Relaxed point defects in AlBO3 (R-3c)

Each is one defect in a periodic cell, named by the atoms that it adds and removes. Nearby atoms may have rearranged, and its site needn't be the most stable one. Unless it was free, the lattice is the bulk crystal's, which may come from another functional.

One interstitial K atom (Al22B22KO66, charge +1), loosely relaxed in r2SCAN:
111
Lattice="-2.2324 -1.2889 9.1689 -8.9297 2.5778 -4.5845 2.2324 -9.0222 -4.5845" pbc="T T T"
Al -6.703 -3.724 -6.961
B -7.046 -6.454 -6.519
O -5.634 -6.513 -6.106
O -5.268 -3.574 -6.013
B -2.134 -6.478 -5.861
O -2.953 -7.604 -5.676
O -7.452 -5.224 -5.718
O -7.571 -2.523 -5.739
K -4.215 -5.086 -4.634
Al -6.676 -1.281 -4.586
Al -6.61 -6.366 -4.527
O -8.127 -3.818 -3.452
O -8.239 -1.181 -3.453
O -8.255 1.185 -3.537
B -4.391 -7.804 -3.352
O -1.298 -7.781 -3.378
O 0.708 -6.519 -3.422
O -1.572 -5.046 -3.442
B -6.758 -3.84 -3.376
O -5.988 -2.717 -3.439
O -3.765 -1.147 -3.367
O -5.842 0.021 -3.44
B 0.046 -7.7 -3.342
O -6.212 -5.132 -3.274
B -2.165 -3.784 -3.277
O 0.892 -8.912 -3.173
O -3.704 -6.737 -3.073
O -3.447 -3.656 -3.029
Al -6.708 1.31 -2.352
Al -2.216 -6.429 -2.202
Al -4.441 -2.508 -2.189
Al -6.679 -6.335 -1.954
O -7.384 -2.45 -1.163
B -6.7 -1.256 -1.156
O -7.406 -0.071 -1.182
O -0.859 -9.039 -1.113
O -5.134 -6.302 -1.058
O -0.698 -6.297 -1.137
O -7.585 -5.072 -1.081
B -4.43 -5.102 -1.091
O -3.062 -5.129 -1.064
B -0.008 -5.091 -1.137
O -5.158 -3.928 -1.098
O -0.701 -3.907 -1.143
B -2.198 -1.254 -1.067
O -5.32 -1.249 -1.122
O -0.815 -1.246 -1.127
O -2.883 -7.855 -1.036
O -2.902 -2.407 -0.991
O -2.868 -0.052 -1.048
Al -8.847 -7.721 -0.083
Al -8.924 -0.095 -0.056
Al -4.43 -7.705 0.039
Al -0.116 -7.656 -0.014
Al -6.69 -3.813 0.031
Al -2.231 -3.84 0.026
Al -4.461 0.035 0.023
O -3.546 -6.406 1.047
O -8.046 1.349 0.989
O 0.744 -9.11 1.055
O -6.054 -7.638 1.058
O -8.087 -6.392 1.055
B -6.695 -6.41 1.132
B -2.204 -6.417 1.142
O -6.004 -5.222 1.103
O -8.264 -3.696 1.057
B -0.017 -2.579 1.11
B -8.95 -2.525 1.112
O -8.245 -1.338 1.135
O -6.019 -0.004 1.137
O -1.511 -7.622 1.182
O -1.52 -5.218 1.16
O -3.77 -3.74 1.172
O -5.851 -2.577 1.183
B -4.478 -2.562 1.167
O -1.395 -2.568 1.178
O -3.794 -1.361 1.191
Al -4.439 -5.127 2.225
Al -2.197 -9.017 2.319
Al -0.016 -5.127 2.29
Al -6.682 -1.291 2.321
Al -2.371 -1.408 2.358
O -4.896 -6.622 2.976
O -0.642 -8.918 3.432
O -0.722 -6.506 3.447
O -2.927 -5.071 3.434
O -0.873 -3.866 3.435
B -6.734 -3.807 3.369
O -9.59 -1.163 3.421
O -0.833 -1.196 3.392
B -8.885 0.009 3.408
O -7.518 0.064 3.385
O -9.593 1.21 3.388
O -2.991 -7.812 3.49
B -0.032 -7.68 3.473
O -5.351 -3.908 3.497
B -2.257 -3.891 3.468
O -2.971 -2.711 3.485
O -7.372 -2.57 3.473
O -5.154 -1.22 3.491
B -4.472 -0.026 3.506
Al -2.287 -6.428 4.575
Al -4.504 -2.62 4.638
O -1.393 -5.126 5.729
O -1.496 -2.454 5.701
B -2.222 -1.297 5.696
O -3.663 -3.9 5.752
B -6.693 -1.257 5.763
O -3.583 -1.265 5.761
O -6.01 -0.058 5.793
Al -2.2 -3.83 6.884

One interstitial K atom (Al22B22KO66, charge -1), loosely relaxed in r2SCAN:
111
Lattice="-2.2324 -1.2889 9.1689 -8.9297 2.5778 -4.5845 2.2324 -9.0222 -4.5845" pbc="T T T"
Al -6.738 -3.87 -6.978
B -2.12 -6.571 -5.902
O -5.256 -6.448 -5.758
O -7.588 -2.581 -5.779
O -2.898 -7.706 -5.738
B -6.647 -6.418 -5.726
O -7.351 -5.238 -5.744
Al -4.03 -5.398 -4.756
Al -6.856 -1.255 -4.599
K -4.627 -3.042 -4.112
B -2.434 -4.052 -3.555
O 0.684 -6.569 -3.471
O -8.361 -1.142 -3.457
O -5.848 -0.029 -3.461
B -4.482 -7.763 -3.414
O -1.377 -7.769 -3.408
B -0.003 -7.76 -3.449
O -3.735 -6.61 -3.406
O -1.505 -5.174 -3.41
O -8.298 -3.956 -3.413
B -6.931 -3.856 -3.36
O -8.248 1.219 -3.445
O -6.117 -4.956 -3.35
O -6.555 -2.551 -3.313
O -3.703 -1.124 -3.248
O -3.262 -3.765 -2.496
Al -6.699 -6.395 -2.325
Al -6.701 1.263 -2.346
Al -2.215 -6.452 -2.245
Al -4.211 -2.533 -1.751
O -2.935 -7.875 -1.162
O -5.156 -6.357 -1.209
B -0.034 -5.171 -1.175
O -7.573 -5.136 -1.159
O -7.384 -0.099 -1.177
O -0.862 -9.047 -1.131
O -0.693 -6.384 -1.143
B -4.44 -5.177 -1.097
O -0.731 -3.976 -1.144
O -7.426 -2.471 -1.078
B -6.716 -1.303 -1.129
O -5.321 -1.288 -1.053
O -0.791 -1.252 -1.148
O -2.89 -0.049 -1.082
O -9.582 1.409 -1.137
O -5.14 -3.958 -1.017
B -2.14 -1.189 -0.974
O -3.081 -5.311 -0.91
O -2.809 -2.332 -0.717
Al -0.025 -7.771 -0.016
Al -8.887 -7.717 -0.036
Al -4.477 -7.74 -0.032
Al -6.724 -3.883 -0.023
Al -8.943 0.008 -0.013
Al -2.203 -3.91 0.072
Al -4.464 0.013 0.076
O -5.967 -5.301 1.004
O -8.289 -3.744 1.039
O 0.692 -9.132 1.119
O -6.045 -7.682 1.056
O -1.575 -7.686 1.104
O -8.083 -6.459 1.055
B -6.701 -6.463 1.063
O -3.609 -6.496 1.137
B -2.242 -6.482 1.131
B -8.962 -2.551 1.094
O -5.875 -2.584 1.148
O -8.272 -1.354 1.126
O -1.538 0.074 1.145
O -8.08 1.309 1.118
O -1.567 -5.273 1.184
O -3.771 -3.759 1.178
B -4.487 -2.582 1.232
O -1.413 -2.544 1.245
B -0.059 -2.522 1.178
O -6.038 0.064 1.152
O -3.843 -1.362 1.27
Al -4.431 -5.181 2.224
Al -2.192 -9.05 2.264
Al -0.042 -5.15 2.3
Al -6.733 -1.267 2.285
Al -2.238 -1.281 2.331
O -7.362 -5.006 2.938
B -6.7 -3.806 2.954
O -5.039 -6.707 3.102
O -5.324 -3.844 3.222
O -7.411 -2.648 3.306
O -0.67 -8.936 3.404
O -3.003 -7.811 3.411
B -0.021 -7.721 3.42
O -0.731 -6.544 3.437
O -2.929 -5.084 3.402
O -2.915 -2.671 3.44
O -9.658 -1.183 3.414
B -8.954 0.002 3.393
O -7.57 -0.002 3.41
O -9.613 1.209 3.38
B -2.253 -3.883 3.452
O -0.87 -3.873 3.456
O -5.18 -1.224 3.497
B -4.481 -0.04 3.46
Al -2.284 -6.456 4.587
Al -4.422 -2.616 4.595
O -3.769 -3.996 5.585
O -1.407 -5.158 5.712
O -1.543 -2.492 5.712
O -3.599 -1.299 5.731
B -2.221 -1.301 5.724
O -6.033 -0.075 5.743
B -6.696 -1.285 5.776
Al -2.343 -3.901 6.787

One interstitial K atom (Al22B22KO66, atomic moments summing to 0.7 μB), loosely relaxed in r2SCAN:
111
Lattice="-2.2324 -1.2889 9.1689 -8.9297 2.5778 -4.5845 2.2324 -9.0222 -4.5845" pbc="T T T"
Al -6.742 -3.793 -6.983
O -5.331 -6.645 -5.952
B -6.718 -6.473 -5.815
B -2.152 -6.415 -5.836
O -7.576 -2.536 -5.76
O -2.941 -7.616 -5.674
O -7.3 -5.241 -5.724
Al -4.451 -7.606 -4.714
K -4.482 -4.838 -4.557
Al -6.69 -1.315 -4.617
O -8.299 1.204 -3.561
O 0.673 -6.513 -3.456
O -1.562 -5.027 -3.462
O -8.155 -3.759 -3.46
O -5.989 -2.673 -3.467
O 0.695 -8.911 -3.428
O -1.367 -7.728 -3.415
B 0.002 -7.717 -3.434
O -8.241 -1.155 -3.43
O -3.774 -1.147 -3.399
O -5.851 -0.009 -3.441
O -3.706 -6.707 -3.262
B -6.774 -3.825 -3.328
B -2.158 -3.77 -3.297
O -6.239 -5.007 -3.108
O -3.42 -3.649 -2.984
B -4.424 -7.816 -2.728
Al -6.751 1.334 -2.674
Al -2.209 -6.396 -2.252
Al -6.768 -6.402 -2.214
Al -4.462 -2.508 -2.198
O -0.677 -6.325 -1.153
O -7.389 -2.428 -1.181
O -0.848 -1.24 -1.152
O -0.809 -9.009 -1.132
O -2.839 -7.812 -1.059
O -5.19 -6.287 -1.105
O -3.099 -5.152 -1.077
O -7.621 -5.119 -1.065
B -4.482 -5.1 -1.117
B -0.016 -5.115 -1.146
O -5.152 -3.89 -1.065
O -0.723 -3.927 -1.147
B -6.685 -1.267 -1.127
O -5.315 -1.24 -1.102
B -2.219 -1.245 -1.1
O -2.916 -0.05 -1.127
O -7.363 -0.033 -1.094
O -9.657 1.374 -1.143
O -2.923 -2.394 -0.983
Al -4.444 -7.68 -0.044
Al 0.029 -7.696 0.02
Al -6.715 -3.84 -0.003
Al -2.264 -3.847 0.015
Al -9.04 -0.008 0.041
Al -4.359 -0.032 0.065
O -6.031 -7.599 1.022
O -8.297 -3.685 1.001
O -1.518 -7.613 1.147
O -8.092 -6.436 1.106
B -6.711 -6.386 1.091
O -3.578 -6.424 1.078
B -2.218 -6.422 1.119
O -5.998 -5.22 1.072
O -1.554 -5.209 1.143
B -0.043 -2.576 1.1
B -8.964 -2.515 1.097
O -8.268 -1.316 1.142
O -6.013 0.048 1.117
O -8.049 1.331 1.111
O 0.667 -9.092 1.151
O -3.788 -3.743 1.181
O -5.869 -2.563 1.189
B -4.489 -2.566 1.191
O -1.406 -2.568 1.167
O -3.79 -1.371 1.21
Al -4.456 -5.134 2.235
Al -2.215 -8.991 2.274
Al -0.045 -5.12 2.283
Al -6.708 -1.257 2.32
Al -2.251 -1.286 2.312
O -7.478 -4.77 2.985
O -4.999 -6.581 3.097
B -6.726 -3.743 3.291
O -0.709 -8.895 3.427
O -0.743 -6.491 3.42
O -2.935 -5.034 3.422
B -2.259 -3.845 3.442
O -0.87 -3.838 3.447
O -2.938 -2.649 3.448
O -9.652 -1.188 3.428
B -8.967 0.003 3.445
O -9.646 1.207 3.41
O -3.026 -7.773 3.451
B -0.049 -7.679 3.456
O -5.349 -3.867 3.48
O -7.376 -2.529 3.462
O -5.146 -1.164 3.468
O -7.605 -0.023 3.539
B -4.419 0.009 3.489
Al -0.031 -10.255 4.537
Al -2.27 -6.401 4.567
Al -4.484 -2.582 4.606
O -1.409 -5.107 5.723
O -3.668 -3.885 5.717
O -1.56 -2.436 5.746
B -6.69 -1.259 5.735
O -3.638 -1.254 5.728
B -2.264 -1.248 5.731
O -6.044 -0.046 5.771
Al -2.23 -3.825 6.886
